Relaxed surfaces of Ga2Al4O9 (P-3c1)

Miller indices refer to the conventional cell with roughly a = 4.8 Å, c = 13.1 Å. A slab's termination, or an adsorbate's site, needn't be the most stable one. Unless it was free, the lattice is the bulk crystal's, which may come from another functional.

A (11-22) slab (40 Al, 20 Ga and 90 O atoms), relaxed in r2SCAN:
150
Lattice="8.3731 0 0 0 14.0139 0 0 0 25.8663" pbc="T T F"
O 2.888 10.743 7.011
O 5.968 10.983 7.324
O 5.569 8.525 7.487
O 0 10.892 7.484
Al 7.116 9.479 7.602
Ga 4.389 10.032 7.627
O 3.947 5.63 7.855
O 1.134 5.704 7.929
O 0.011 8.227 7.914
O 6.326 5.943 7.957
Al 1.523 7.382 8.059
O 3.095 8.093 8.061
Al 1.626 10.983 8.147
Ga 8.356 2.536 8.325
Al 4.802 7.118 8.282
O 3.978 3.354 8.418
Al 5.363 4.48 8.428
Al 2.605 4.651 8.47
O 6.78 3.27 8.621
Al 7.065 11.695 8.582
O 2.658 0.587 8.742
O 8.127 0.809 8.747
O 1.511 3.232 8.784
O 5.239 0.781 8.861
Ga 7.801 6.057 8.995
Ga 4.086 13.333 9.239
O 2.547 12.185 9.354
Al 1.213 13.821 9.394
Ga 3.81 1.92 9.496
O 6.993 10.013 9.458
O 0.042 12.434 9.495
O 1.605 9.875 9.583
O 4.138 9.964 9.622
O 5.622 12.213 9.674
Al 6.627 1.157 9.891
Al 2.978 8.501 9.879
O 1.487 7.378 10.029
Ga 0.035 8.846 10.029
O 5.595 4.826 10.185
O 4.295 7.278 10.164
O 7.245 7.365 10.224
O 2.596 4.948 10.302
O 0.025 4.894 10.386
Al 5.6 10.46 10.595
Al 1.402 3.459 10.661
Al 2.78 10.936 10.732
Al 6.919 3.799 10.81
O 8.252 2.431 10.883
O 5.752 2.336 10.98
O 2.765 2.286 11.078
O 4.111 13.913 11.077
O 1.272 0.019 11.181
Ga 4.247 5.522 11.207
O 6.974 13.986 11.197
Al 1.402 6.02 11.362
Ga 8.331 12.452 11.418
Al 5.53 12.926 11.619
O 2.813 9.184 11.658
O 4.289 11.416 11.706
O 5.78 9.075 11.82
O 6.784 11.413 11.798
O 8.3 9.075 11.926
O 1.44 11.365 11.933
Al 7.003 7.511 11.996
Al 2.813 0.59 12.114
Ga 8.339 1.07 12.286
Ga 4.256 8.051 12.269
O 1.461 4.178 12.392
O 2.898 6.551 12.389
O 5.54 6.492 12.451
O 4.319 4.094 12.639
O 6.823 4.059 12.634
O 0.052 6.467 12.565
Al 5.53 2.563 12.786
Al 1.406 9.663 12.842
Al 6.967 10.027 13.024
Al 2.843 3.113 13.08
O 1.55 1.617 13.232
O 4.054 1.582 13.227
O 8.321 13.223 13.301
O 2.834 13.198 13.415
O 6.912 1.498 13.475
O 5.476 13.139 13.477
Ga 0.034 4.606 13.58
Ga 4.117 11.638 13.598
Al 5.56 5.086 13.752
O 6.933 8.324 13.934
O 0.073 10.615 13.94
Al 1.37 12.178 13.87
O 2.593 10.615 14.046
O 1.589 8.277 14.068
Al 2.843 6.763 14.248
O 4.084 8.274 14.16
O 5.56 10.505 14.209
Ga 0.042 7.237 14.448
Al 6.971 13.67 14.504
Ga 4.126 0.153 14.659
O 1.399 5.703 14.669
O 7.102 5.657 14.685
O 5.608 3.39 14.788
O 4.263 5.777 14.79
O 2.622 3.34 14.886
O 0.121 3.245 14.983
Al 1.454 1.877 15.056
Al 5.593 8.754 15.134
Al 6.971 2.216 15.206
Al 2.773 9.23 15.272
O 8.348 0.782 15.48
O 5.777 0.728 15.565
O 1.128 12.324 15.642
O 2.778 0.849 15.682
O 4.078 12.412 15.703
Ga 8.338 10.844 15.837
O 6.886 12.311 15.837
Al 1.746 4.519 15.975
Al 5.395 11.188 15.987
O 2.751 7.477 16.192
O 4.236 9.725 16.244
O 6.768 9.815 16.284
Ga 4.563 3.756 16.37
O 8.331 7.256 16.371
O 1.38 9.677 16.409
Al 7.16 5.869 16.472
O 5.826 7.505 16.512
Ga 4.287 6.357 16.627
Ga 0.572 13.633 16.871
O 3.134 4.894 17.005
O 6.862 2.444 17.082
O 0.246 4.867 17.119
O 5.715 5.089 17.125
O 1.593 2.406 17.245
Al 1.309 7.995 17.284
Al 5.768 1.025 17.396
Al 3.01 1.196 17.439
O 4.395 2.322 17.448
Ga 0.017 3.14 17.541
Al 3.571 12.571 17.584
Al 6.747 8.707 17.719
O 5.279 11.597 17.806
Al 6.85 12.308 17.807
O 2.047 13.747 17.909
O 7.239 13.986 17.937
O 4.426 0.046 18.011
O 8.362 11.463 17.952
Ga 3.985 9.657 18.24
Al 1.257 10.211 18.265
O 0 8.798 18.382
O 2.805 11.165 18.379
O 2.405 8.707 18.543
O 5.485 8.946 18.855

A (11-23) slab (40 Al, 20 Ga and 90 O atoms), relaxed in r2SCAN:
150
Lattice="8.3731 0 0 4.1865 15.02 0 0 0 24.2943" pbc="T T F"
Ga 4.271 4.897 7.576
O 8.233 8.1 7.636
O 5.429 8.182 7.621
O 6.884 13.275 7.569
Al 7.09 14.966 7.562
O 4.011 3.142 7.671
O 6.863 3.103 7.655
O 10.66 8.217 7.689
O 9.709 10.776 7.667
O 9.875 13.2 7.745
O 1.088 3.167 7.782
O 8.197 5.749 7.762
O 3.958 13.165 7.824
O 6.8 0.656 7.934
Ga 8.281 1.716 7.942
Al 11.149 11.806 7.928
O 1.336 0.421 8.025
O 2.635 5.493 8.028
Al 9.625 6.767 7.955
Al 6.863 7.063 8.041
Al 5.69 9.839 8.005
O 4.102 10.518 8.038
Ga 8.383 12.17 8.027
O 4.303 0.682 8.051
Al 5.528 2.028 8.116
O 5.726 5.648 8.139
O 7.167 10.66 8.141
Al 9.263 9.281 8.408
Ga 8.039 4.19 8.661
Ga 3.737 8.369 8.748
Al 2.476 3.43 8.842
Al 5.381 13.5 8.785
Al 11.029 14.141 8.823
O 9.791 6.97 9.742
O 11.097 12.129 9.774
O 2.791 2.008 9.929
O 8.353 2.019 9.865
O 6.807 7.076 9.898
O 5.713 12.097 9.923
Ga 4.206 0.507 10.015
O 5.472 2.076 9.961
Al 5.607 5.559 10.011
O 4.242 6.999 9.959
O 5.647 9.506 9.977
Al 7.129 10.62 10.022
O 8.263 12.115 9.982
O 4.275 14.441 10.031
O 1.568 4.386 10.143
O 4.087 4.494 10.059
O 8.466 9.38 10.092
O 6.792 14.446 10.087
Al 1.343 0.904 10.25
Al 2.752 5.854 10.2
O 3 9.425 10.155
Ga 4.159 10.966 10.196
O 6.962 4.339 10.263
O 9.831 14.342 10.303
Ga 8.44 7.502 10.884
Al 7.011 2.496 10.975
Al 9.784 12.52 10.961
Al 5.596 7.959 11.107
Ga 4.165 2.951 11.217
Al 6.953 12.938 11.178
O 5.649 6.01 11.841
Al 2.792 9.354 11.943
O 6.981 11.038 11.866
Ga 4.103 14.325 11.908
O 7.041 0.905 12.043
O 4.147 0.962 11.953
Al 1.342 4.346 11.959
O 2.64 5.848 12.038
O 8.506 5.881 12.047
O 9.951 10.944 11.996
O 1.301 0.819 12.095
O 4.108 10.868 12.109
O 8.24 3.305 12.247
O 7.072 8.366 12.2
O 8.452 13.338 12.186
O 5.733 3.338 12.257
Al 7.031 4.839 12.335
O 4.226 8.223 12.341
O 9.705 8.28 12.251
O 10.982 13.261 12.298
Ga 8.457 9.881 12.386
O 5.579 13.167 12.428
Al 9.767 14.852 12.351
O 2.724 3.176 12.453
Ga 4.208 6.234 13.077
Al 5.606 11.267 13.116
Al 2.777 1.227 13.187
Al 9.735 6.69 13.32
Al 11.149 11.685 13.333
Ga 8.306 1.683 13.41
O 1.411 4.847 14.031
Al 7.03 8.281 14.045
O 11.102 9.863 13.991
Al 5.621 3.331 14.094
Ga 8.4 13.24 14.098
O 9.559 14.781 14.139
O 4.286 4.692 14.235
O 6.805 4.8 14.151
O 5.768 9.759 14.208
O 12.467 14.826 14.203
O 4.131 2.187 14.335
Al 2.766 3.626 14.283
O 2.901 7.109 14.334
Ga 4.167 8.678 14.279
O 8.284 9.765 14.263
O 4.297 12.09 14.312
Al 5.431 13.585 14.272
O 6.913 14.699 14.318
O 1.566 2.109 14.396
O 5.582 7.178 14.366
O 8.393 7.166 14.429
O 6.847 12.108 14.371
O 9.835 12.077 14.521
O 6.955 2.215 14.552
Ga 4.636 0.817 15.546
Al 5.897 5.756 15.452
Al 9.904 10.064 15.471
Al 7.178 10.706 15.51
Ga 8.707 4.995 15.633
Al 11.67 14.925 15.887
O 2.647 3.537 16.156
Al 2.845 7.158 16.178
O 4.07 8.503 16.244
O 5.393 13.546 16.153
Al 1.51 2.122 16.253
Al 7.122 2.419 16.34
O 5.738 3.693 16.267
O 7.037 8.764 16.27
Ga 4.176 12.036 16.268
O 8.457 13.688 16.257
Al 6.87 14.367 16.289
Ga 8.465 7.469 16.352
O 9.946 8.53 16.36
Al 9.784 12.4 16.366
O 8.549 3.436 16.533
O 7.285 6.018 16.512
O 8.602 11.04 16.47
O 11.058 11.006 16.549
O 6.087 0.968 16.605
O 4.362 6.043 16.623
O 9.883 6.083 16.639
O 11.224 13.43 16.627
O 2.945 1.004 16.673
O 8.514 1.086 16.658
Ga 4.102 4.289 16.718
Al 5.47 9.24 16.733
O 5.675 10.931 16.725
